Relaxed structures: I4/mmm TiAl3(101) on Fm-3m LaH2(111)

7 cells of TiAl3(101) on 9 of LaH2(111), with [1-5-1] along [2-31]; the film is strained by +1.7% and −2.1% in the plane and +0.7% along its normal. The learned potential PET-MAD placed the film on the substrate, for up to three pairs of terminations. DFT then relaxed up to 6 Å on each side of the interface, with the rest of the substrate held and the rest of the film rigid, and the same atoms of each slab alone.

The interface (84 Al, 72 H, 36 La and 28 Ti atoms), relaxed in r2SCAN+rVV10:
220
Lattice="-1.9978 10.3811 0 -11.9871 0 0 0 0 40.32" pbc="T T F"
H -11.991 2.307 7.291
H -7.995 2.307 7.291
H -3.999 2.307 7.291
H -9.993 5.767 7.291
H -5.997 5.767 7.291
H -2.001 5.767 7.291
H -11.991 9.227 7.291
H -7.995 9.227 7.291
H -3.999 9.227 7.291
La -9.99 3.458 8.184
La -5.995 3.458 8.184
La -1.999 3.458 8.184
La -11.988 6.918 8.184
La -7.993 6.918 8.184
La -3.997 6.918 8.184
La -9.991 10.379 8.184
La -5.995 10.379 8.184
La -1.999 10.379 8.184
H -9.999 1.149 8.903
H -6.003 1.149 8.903
H -2.007 1.149 8.903
H -11.997 4.609 8.903
H -8.001 4.609 8.903
H -4.005 4.609 8.903
H -9.999 8.07 8.903
H -6.003 8.07 8.903
H -2.007 8.07 8.903
H -7.992 0.002 10.525
H -3.996 0.002 10.525
H -0.001 0.002 10.525
H -9.99 3.462 10.525
H -5.994 3.462 10.525
H -1.998 3.462 10.525
H -11.988 6.923 10.525
H -7.992 6.923 10.525
H -3.996 6.923 10.525
La -9.987 1.153 11.374
La -5.991 1.153 11.374
La -1.996 1.153 11.374
La -11.985 4.613 11.374
La -7.989 4.613 11.374
La -3.994 4.613 11.374
La -9.987 8.074 11.374
La -5.991 8.074 11.374
La -1.996 8.074 11.374
H -11.987 2.307 12.192
H -7.991 2.307 12.192
H -3.996 2.307 12.192
H -9.989 5.767 12.192
H -5.994 5.767 12.192
H -1.998 5.767 12.192
H -11.987 9.228 12.192
H -7.991 9.228 12.192
H -3.996 9.228 12.192
H -9.989 1.153 13.823
H -5.994 1.153 13.823
H -1.998 1.153 13.823
H -11.987 4.614 13.823
H -7.991 4.614 13.823
H -3.996 4.614 13.823
H -9.989 8.074 13.823
H -5.994 8.074 13.823
H -1.998 8.074 13.823
La -12.023 2.308 14.594
La -7.965 2.321 14.595
La -9.982 5.792 14.598
La -12.016 9.247 14.586
La -7.958 9.211 14.615
La -3.995 2.281 14.68
La -5.982 5.74 14.659
La -1.997 5.785 14.685
La -4.002 9.22 14.661
H -9.989 3.449 15.236
H -7.977 0.001 15.268
H -7.963 6.916 15.425
H -11.983 6.982 15.39
H -0.024 0.021 15.463
H -5.96 3.444 15.524
H -2.052 3.475 15.532
H -4.015 6.923 15.574
H -5.981 10.365 15.56
H -12.036 4.77 16.714
H -7.971 2.237 17.009
H -12.067 2.372 17.016
H -9.945 5.787 17.029
H -7.88 9.073 17.05
H -12.043 9.27 17.001
H -5.901 5.66 17.125
H -2.094 6.016 17.142
H -4.007 9.294 17.143
H -3.94 2.32 17.163
La -9.985 3.447 17.629
La -9.935 10.288 17.657
La -11.898 7.007 17.828
La -12.007 0.181 17.933
La -7.974 6.728 17.853
La -6.039 3.296 18.011
La -2.007 3.685 18.055
La -6.056 10.354 18.091
La -4.081 6.995 18.15
H -9.873 1.11 18.283
H -9.802 8.055 18.43
H -6.174 0.928 18.931
H -4.052 4.684 18.939
H -6.157 8.015 18.9
H -1.904 1.421 18.959
H -13.496 8.498 19.036
H -8.111 4.232 19.091
Al -9.427 0.871 20.097
Al -11.54 3.543 20.209
Al -9.107 8.269 20.162
Al -4.258 2.191 20.279
Al -6.59 5.251 20.302
Al -1.744 6.356 20.254
Al -4.006 9.47 20.254
Ti -6.601 0.515 20.804
Ti -6.327 7.857 20.831
Ti -1.685 1.758 20.886
Ti -8.805 3.48 20.868
Ti -3.979 4.797 20.896
Ti -13.384 9.117 20.866
Ti -11.151 6.215 21.003
Al -3.892 0.116 21.754
Al -6.16 3.143 21.769
Al -8.484 6.173 21.757
Al -3.595 7.465 21.779
Al -10.805 9.098 21.812
Al -11.072 1.561 21.89
Al -1.32 4.46 21.888
Al -8.329 1.447 22.666
Al -3.431 2.855 22.717
Al -10.589 4.317 22.725
Al -5.713 5.893 22.712
Al -12.89 7.276 22.727
Al -8.048 8.876 22.659
Al -3.163 10.224 22.697
Al -5.632 1.155 23.541
Al -7.903 4.149 23.546
Al -5.35 8.549 23.542
Al -0.789 2.57 23.624
Al -3.066 5.562 23.582
Al -10.203 7.087 23.579
Al -12.491 10.006 23.605
Ti -2.954 0.864 24.443
Ti -5.237 3.858 24.436
Ti -7.529 6.847 24.431
Ti -9.814 9.809 24.441
Ti -10.09 2.358 24.469
Ti -12.368 5.314 24.469
Ti -2.674 8.276 24.461
Al -0.281 0.614 25.343
Al -7.408 2.137 25.312
Al -2.567 3.593 25.339
Al -9.683 5.096 25.33
Al -4.847 6.574 25.328
Al -11.977 8.045 25.342
Al -7.131 9.544 25.312
Al -9.582 0.385 26.203
Al -4.73 1.868 26.203
Al -11.865 3.351 26.203
Al -7.013 4.834 26.203
Al -2.161 6.317 26.203
Al -9.296 7.8 26.203
Al -4.444 9.283 26.203
Al -6.885 0.141 27.081
Al -2.033 1.624 27.081
Al -9.169 3.107 27.081
Al -4.317 4.59 27.081
Al -11.452 6.074 27.081
Al -6.6 7.557 27.081
Al -1.748 9.04 27.081
Ti -11.337 1.377 27.96
Ti -6.486 2.86 27.96
Ti -1.634 4.343 27.96
Ti -8.769 5.826 27.96
Ti -3.917 7.309 27.96
Ti -11.052 8.792 27.96
Ti -6.2 10.275 27.96
Al -8.656 1.131 28.825
Al -3.804 2.614 28.825
Al -10.94 4.097 28.825
Al -6.088 5.58 28.825
Al -13.223 7.063 28.825
Al -8.371 8.546 28.825
Al -3.519 10.029 28.825
Al -5.975 0.875 29.693
Al -1.123 2.358 29.693
Al -8.258 3.841 29.693
Al -3.406 5.324 29.693
Al -10.541 6.807 29.693
Al -5.689 8.29 29.693
Al -12.825 9.773 29.693
Al -3.29 0.625 30.545
Al -10.425 2.108 30.545
Al -5.573 3.591 30.545
Al -12.709 5.074 30.545
Al -7.857 6.557 30.545
Al -3.005 8.04 30.545
Al -10.14 9.523 30.545
Ti -0.595 0.386 31.464
Ti -7.73 1.869 31.464
Ti -2.879 3.352 31.464
Ti -10.014 4.835 31.464
Ti -5.162 6.318 31.464
Ti -12.297 7.801 31.464
Ti -7.445 9.284 31.464
Al -9.984 0.082 32.319
Al -5.132 1.565 32.319
Al -12.267 3.048 32.319
Al -7.415 4.531 32.319
Al -2.563 6.014 32.319
Al -9.698 7.497 32.319
Al -4.846 8.98 32.319
Al -2.631 1.154 33.053
Al -9.766 2.637 33.053
Al -4.914 4.12 33.053
Al -12.05 5.603 33.053
Al -7.198 7.087 33.053
Al -2.346 8.569 33.053
Al -9.481 10.053 33.053

The strained slab of I4/mmm TiAl3(101) alone (84 Al and 28 Ti atoms), relaxed in r2SCAN+rVV10:
112
Lattice="-1.9978 10.3811 0 -11.9871 0 0 0 0 25.92" pbc="T T F"
Al -9.16 0.711 6.485
Al -4.309 2.194 6.485
Al -11.446 3.678 6.485
Al -6.591 5.16 6.485
Al -1.738 6.642 6.485
Al -8.875 8.126 6.485
Al -4.024 9.61 6.485
Ti -6.549 0.393 7.265
Ti -1.698 1.878 7.266
Ti -8.834 3.36 7.265
Ti -3.98 4.842 7.266
Ti -11.115 6.326 7.266
Ti -6.264 7.809 7.265
Ti -13.399 9.292 7.265
Al -3.877 0.145 8.125
Al -11.013 1.628 8.123
Al -6.161 3.111 8.124
Al -1.309 4.594 8.126
Al -8.443 6.077 8.124
Al -3.591 7.56 8.123
Al -10.727 9.043 8.124
Al -8.303 1.398 9.035
Al -3.452 2.88 9.036
Al -10.587 4.363 9.035
Al -5.734 5.847 9.035
Al -12.869 7.33 9.035
Al -8.018 8.812 9.035
Al -3.166 10.296 9.035
Al -5.62 1.145 9.917
Al -0.768 2.628 9.917
Al -7.903 4.111 9.917
Al -3.051 5.594 9.917
Al -10.186 7.077 9.917
Al -5.334 8.56 9.916
Al -12.47 10.043 9.916
Ti -2.94 0.897 10.803
Ti -10.075 2.38 10.803
Ti -5.223 3.863 10.803
Ti -12.358 5.346 10.803
Ti -7.506 6.829 10.803
Ti -2.654 8.312 10.803
Ti -9.789 9.795 10.803
Al -0.258 0.65 11.674
Al -7.394 2.134 11.674
Al -2.542 3.617 11.674
Al -9.677 5.1 11.674
Al -4.825 6.583 11.674
Al -11.96 8.066 11.674
Al -7.108 9.549 11.674
Al -9.562 0.4 12.55
Al -4.71 1.883 12.55
Al -11.846 3.367 12.55
Al -6.994 4.849 12.55
Al -2.142 6.333 12.55
Al -9.277 7.816 12.55
Al -4.425 9.299 12.55
Al -6.866 0.157 13.428
Al -2.014 1.64 13.428
Al -9.149 3.123 13.428
Al -4.297 4.606 13.428
Al -11.432 6.089 13.428
Al -6.58 7.572 13.428
Al -13.716 9.055 13.428
Ti -11.318 1.393 14.306
Ti -6.466 2.876 14.306
Ti -1.614 4.359 14.306
Ti -8.749 5.842 14.306
Ti -3.897 7.325 14.306
Ti -11.033 8.808 14.306
Ti -6.181 10.291 14.306
Al -8.637 1.147 15.171
Al -3.785 2.63 15.171
Al -10.92 4.113 15.171
Al -6.068 5.596 15.171
Al -13.203 7.079 15.171
Al -8.351 8.562 15.171
Al -3.499 10.045 15.171
Al -5.955 0.891 16.039
Al -1.103 2.374 16.039
Al -8.239 3.857 16.039
Al -3.387 5.34 16.039
Al -10.522 6.823 16.039
Al -5.67 8.306 16.039
Al -12.805 9.789 16.039
Al -3.271 0.641 16.891
Al -10.406 2.124 16.891
Al -5.554 3.607 16.891
Al -12.689 5.09 16.891
Al -7.837 6.573 16.891
Al -2.985 8.056 16.891
Al -10.12 9.539 16.891
Ti -0.576 0.401 17.81
Ti -7.711 1.884 17.81
Ti -2.859 3.367 17.81
Ti -9.994 4.851 17.81
Ti -5.142 6.333 17.81
Ti -12.277 7.817 17.81
Ti -7.426 9.3 17.81
Al -9.964 0.098 18.666
Al -5.112 1.581 18.666
Al -12.247 3.063 18.666
Al -7.396 4.547 18.666
Al -2.544 6.03 18.666
Al -9.679 7.513 18.666
Al -4.827 8.996 18.666
Al -2.612 1.17 19.4
Al -9.747 2.653 19.4
Al -4.895 4.136 19.4
Al -12.03 5.619 19.4
Al -7.178 7.102 19.4
Al -2.326 8.585 19.4
Al -9.461 10.068 19.4

The interface (84 Al, 72 H, 36 La and 28 Ti atoms), relaxed in r2SCAN+rVV10:
220
Lattice="-1.9978 10.3811 0 -11.9871 0 0 0 0 40.32" pbc="T T F"
H -11.991 2.307 7.246
H -7.995 2.307 7.246
H -3.999 2.307 7.246
H -9.993 5.767 7.246
H -5.997 5.767 7.246
H -2.001 5.767 7.246
H -11.991 9.227 7.246
H -7.995 9.227 7.246
H -3.999 9.227 7.246
La -9.99 3.458 8.139
La -5.995 3.458 8.139
La -1.999 3.458 8.139
La -11.988 6.918 8.139
La -7.993 6.918 8.139
La -3.997 6.918 8.139
La -9.991 10.379 8.139
La -5.995 10.379 8.139
La -1.999 10.379 8.139
H -9.999 1.149 8.858
H -6.003 1.149 8.858
H -2.007 1.149 8.858
H -11.997 4.609 8.858
H -8.001 4.609 8.858
H -4.005 4.609 8.858
H -9.999 8.07 8.858
H -6.003 8.07 8.858
H -2.007 8.07 8.858
H -7.992 0.002 10.48
H -3.996 0.002 10.48
H -0.001 0.002 10.48
H -9.99 3.462 10.48
H -5.994 3.462 10.48
H -1.998 3.462 10.48
H -11.988 6.923 10.48
H -7.992 6.923 10.48
H -3.996 6.923 10.48
La -9.987 1.153 11.329
La -5.991 1.153 11.329
La -1.996 1.153 11.329
La -11.985 4.613 11.329
La -7.989 4.613 11.329
La -3.994 4.613 11.329
La -9.987 8.074 11.329
La -5.991 8.074 11.329
La -1.996 8.074 11.329
H -11.987 2.307 12.147
H -7.991 2.307 12.147
H -3.996 2.307 12.147
H -9.989 5.767 12.147
H -5.994 5.767 12.147
H -1.998 5.767 12.147
H -11.987 9.228 12.147
H -7.991 9.228 12.147
H -3.996 9.228 12.147
H -9.989 1.153 13.779
H -5.994 1.153 13.779
H -1.998 1.153 13.779
H -11.987 4.614 13.779
H -7.991 4.614 13.779
H -3.996 4.614 13.779
H -9.989 8.074 13.779
H -5.994 8.074 13.779
H -1.998 8.074 13.779
La -3.97 2.307 14.537
La -5.982 5.785 14.49
La -7.999 9.246 14.492
La -11.989 2.296 14.624
La -8.023 2.321 14.55
La -10.001 5.746 14.568
La -1.996 5.772 14.615
La -11.985 9.214 14.604
La -3.986 9.233 14.587
H -5.981 3.474 15.222
H -7.984 6.956 15.194
H -8.009 0.035 15.31
H -6.003 10.376 15.344
H -10.029 3.45 15.412
H -12.012 6.896 15.448
H -4.002 6.931 15.427
H -1.993 3.467 15.471
H -13.98 10.364 15.471
H -8.099 4.669 16.583
H -10.092 8.146 16.665
H -6.067 1.22 16.881
H -6.013 5.858 16.912
H -8.017 9.28 16.94
H -8.083 2.321 17.031
H -3.982 2.367 16.969
H -10.109 5.732 17.029
H -11.947 2.322 17.134
H -1.941 5.768 17.122
H -12.058 9.258 17.101
H -3.993 9.264 17.064
La -6.048 3.581 17.606
La -8.068 7.002 17.571
La -8.004 0.024 17.724
La -4.12 0.079 17.787
La -9.888 3.547 17.891
H -4.033 4.629 17.856
La -4.157 6.917 17.921
H -6.088 8.139 17.866
La -2.099 3.418 17.965
La -11.861 6.967 17.966
La -13.975 10.371 17.965
H -2.065 0.958 18.496
H -9.903 1.231 18.488
H -11.957 4.548 18.515
H -2.016 7.887 18.521
Al -6.849 5.669 20.069
Al -9.301 8.547 20.103
Al -2.22 0.003 20.233
Al -9.514 1.355 20.248
Al -4.602 2.689 20.169
Al -11.761 4.46 20.282
Al -1.997 7.494 20.281
Al -9.481 6.001 20.702
Al -7.194 3.132 20.842
Al -11.777 9.151 20.832
Al -4.755 0.192 21.05
Al -12.036 1.846 20.963
Al -2.278 4.856 21.013
Al -4.507 7.749 21.083
Ti -7.441 0.504 21.775
Ti -4.874 4.993 21.789
Ti -7.159 7.939 21.77
Ti -2.618 2.095 21.907
Ti -9.784 3.498 21.871
Ti -12.042 6.543 21.889
Ti -2.329 9.54 21.92
Al -7.59 5.225 22.644
Al -10.148 0.797 22.749
Al -5.316 2.279 22.707
Al -9.857 8.188 22.674
Al -12.436 3.801 22.78
Al -2.715 6.764 22.797
Al -4.988 9.712 22.79
Al -0.858 1.086 23.638
Al -7.978 2.509 23.561
Al -3.154 4.043 23.62
Al -10.251 5.509 23.569
Al -5.424 6.959 23.597
Al -12.538 8.498 23.604
Al -7.702 9.908 23.588
Al -8.089 7.221 24.442
Al -3.551 1.317 24.483
Al -10.659 2.792 24.485
Al -5.83 4.275 24.451
Al -12.943 5.774 24.5
Al -3.245 8.732 24.506
Al -10.364 10.187 24.458
Ti -6.217 1.544 25.334
Ti -8.497 4.507 25.326
Ti -10.774 7.48 25.333
Ti -11.062 0.074 25.354
Ti -1.369 3.046 25.363
Ti -3.646 6.003 25.372
Ti -5.928 8.954 25.357
Al -1.755 0.315 26.23
Al -8.89 1.798 26.23
Al -4.039 3.281 26.23
Al -11.174 4.764 26.23
Al -6.322 6.247 26.23
Al -13.457 7.73 26.23
Al -8.605 9.213 26.23
Al -4.45 0.565 27.108
Al -11.585 2.048 27.108
Al -6.733 3.531 27.108
Al -1.881 5.014 27.108
Al -9.016 6.497 27.108
Al -4.164 7.98 27.108
Al -11.299 9.463 27.108
Al -7.146 0.808 27.986
Al -2.294 2.291 27.986
Al -9.429 3.774 27.986
Al -4.577 5.257 27.986
Al -11.713 6.74 27.986
Al -6.861 8.223 27.986
Al -2.009 9.706 27.986
Ti -9.825 1.055 28.85
Ti -4.973 2.538 28.85
Ti -12.108 4.021 28.85
Ti -7.256 5.504 28.85
Ti -2.405 6.987 28.85
Ti -9.54 8.47 28.85
Ti -4.688 9.953 28.85
Al -0.521 1.3 29.733
Al -7.656 2.783 29.733
Al -2.805 4.266 29.733
Al -9.94 5.749 29.733
Al -5.088 7.232 29.733
Al -12.223 8.715 29.733
Al -7.371 10.198 29.733
Al -8.069 0.06 30.588
Al -3.217 1.543 30.588
Al -10.353 3.026 30.588
Al -5.501 4.509 30.588
Al -12.636 5.992 30.588
Al -7.784 7.475 30.588
Al -2.932 8.958 30.588
Al -10.774 0.295 31.519
Al -5.922 1.778 31.519
Al -1.07 3.261 31.519
Al -8.205 4.744 31.519
Al -3.353 6.227 31.519
Al -10.488 7.71 31.519
Al -5.636 9.193 31.519
Ti -1.453 0.549 32.352
Ti -8.588 2.032 32.352
Ti -3.736 3.515 32.352
Ti -10.872 4.998 32.352
Ti -6.02 6.481 32.352
Ti -13.155 7.964 32.352
Ti -8.303 9.447 32.352
Al -4.069 0.863 33.15
Al -11.205 2.346 33.15
Al -6.353 3.829 33.15
Al -1.501 5.312 33.15
Al -8.636 6.795 33.15
Al -3.784 8.278 33.15
Al -10.919 9.761 33.15

The strained slab of I4/mmm TiAl3(101) alone (84 Al and 28 Ti atoms), relaxed in r2SCAN+rVV10:
112
Lattice="-1.9978 10.3811 0 -11.9871 0 0 0 0 25.92" pbc="T T F"
Al -9.557 1.352 6.5
Al -4.708 2.834 6.5
Al -11.849 4.311 6.499
Al -6.996 5.795 6.499
Al -2.142 7.281 6.499
Al -9.279 8.762 6.498
Al -4.425 10.245 6.499
Al -4.911 0.289 7.222
Al -12.044 1.768 7.222
Al -7.194 3.252 7.222
Al -2.345 4.738 7.222
Al -9.479 6.22 7.223
Al -4.627 7.702 7.223
Al -11.763 9.188 7.222
Ti -7.515 0.588 8.076
Ti -2.663 2.071 8.074
Ti -9.8 3.556 8.075
Ti -4.949 5.038 8.075
Ti -12.083 6.521 8.074
Ti -7.231 8.004 8.074
Ti -2.379 9.486 8.076
Al -10.204 0.832 9.014
Al -5.352 2.315 9.014
Al -12.488 3.798 9.014
Al -7.636 5.281 9.014
Al -2.784 6.764 9.014
Al -9.919 8.248 9.014
Al -5.067 9.73 9.014
Al -0.914 1.073 9.858
Al -8.049 2.556 9.858
Al -3.198 4.039 9.858
Al -10.333 5.522 9.858
Al -5.481 7.005 9.858
Al -12.616 8.488 9.858
Al -7.763 9.971 9.858
Al -3.577 1.341 10.74
Al -10.712 2.824 10.74
Al -5.86 4.307 10.74
Al -12.996 5.79 10.739
Al -8.144 7.273 10.739
Al -3.292 8.756 10.74
Al -10.426 10.239 10.74
Ti -11.115 0.102 11.61
Ti -6.263 1.585 11.61
Ti -1.411 3.068 11.609
Ti -8.547 4.551 11.61
Ti -3.695 6.034 11.61
Ti -10.83 7.517 11.61
Ti -5.978 9 11.61
Al -1.802 0.35 12.487
Al -8.937 1.833 12.487
Al -4.085 3.316 12.487
Al -11.22 4.798 12.487
Al -6.368 6.282 12.487
Al -1.517 7.765 12.487
Al -8.652 9.248 12.487
Al -4.496 0.599 13.365
Al -11.631 2.082 13.365
Al -6.78 3.565 13.365
Al -1.928 5.048 13.365
Al -9.063 6.531 13.365
Al -4.211 8.014 13.365
Al -11.346 9.497 13.365
Al -7.193 0.842 14.243
Al -2.341 2.325 14.243
Al -9.476 3.808 14.243
Al -4.624 5.291 14.243
Al -11.759 6.774 14.243
Al -6.907 8.258 14.243
Al -2.055 9.741 14.243
Ti -9.872 1.089 15.107
Ti -5.02 2.572 15.107
Ti -12.155 4.055 15.107
Ti -7.303 5.538 15.107
Ti -2.451 7.021 15.107
Ti -9.586 8.505 15.107
Ti -4.734 9.988 15.107
Al -0.568 1.334 15.99
Al -7.703 2.817 15.99
Al -2.851 4.3 15.99
Al -9.986 5.783 15.99
Al -5.134 7.266 15.99
Al -12.27 8.749 15.99
Al -7.418 10.232 15.99
Al -8.116 0.094 16.846
Al -3.264 1.577 16.846
Al -10.399 3.06 16.846
Al -5.547 4.543 16.846
Al -12.682 6.026 16.846
Al -7.83 7.509 16.846
Al -2.979 8.992 16.846
Al -10.82 0.33 17.776
Al -5.968 1.812 17.776
Al -1.117 3.296 17.776
Al -8.252 4.779 17.776
Al -3.4 6.262 17.776
Al -10.535 7.745 17.776
Al -5.683 9.228 17.776
Ti -1.5 0.583 18.609
Ti -8.635 2.066 18.609
Ti -3.783 3.549 18.609
Ti -10.918 5.032 18.609
Ti -6.066 6.515 18.609
Ti -13.201 7.998 18.609
Ti -8.35 9.481 18.609
Al -4.116 0.897 19.407
Al -11.251 2.38 19.407
Al -6.399 3.863 19.407
Al -1.547 5.346 19.407
Al -8.683 6.829 19.407
Al -3.831 8.312 19.407
Al -10.966 9.795 19.407
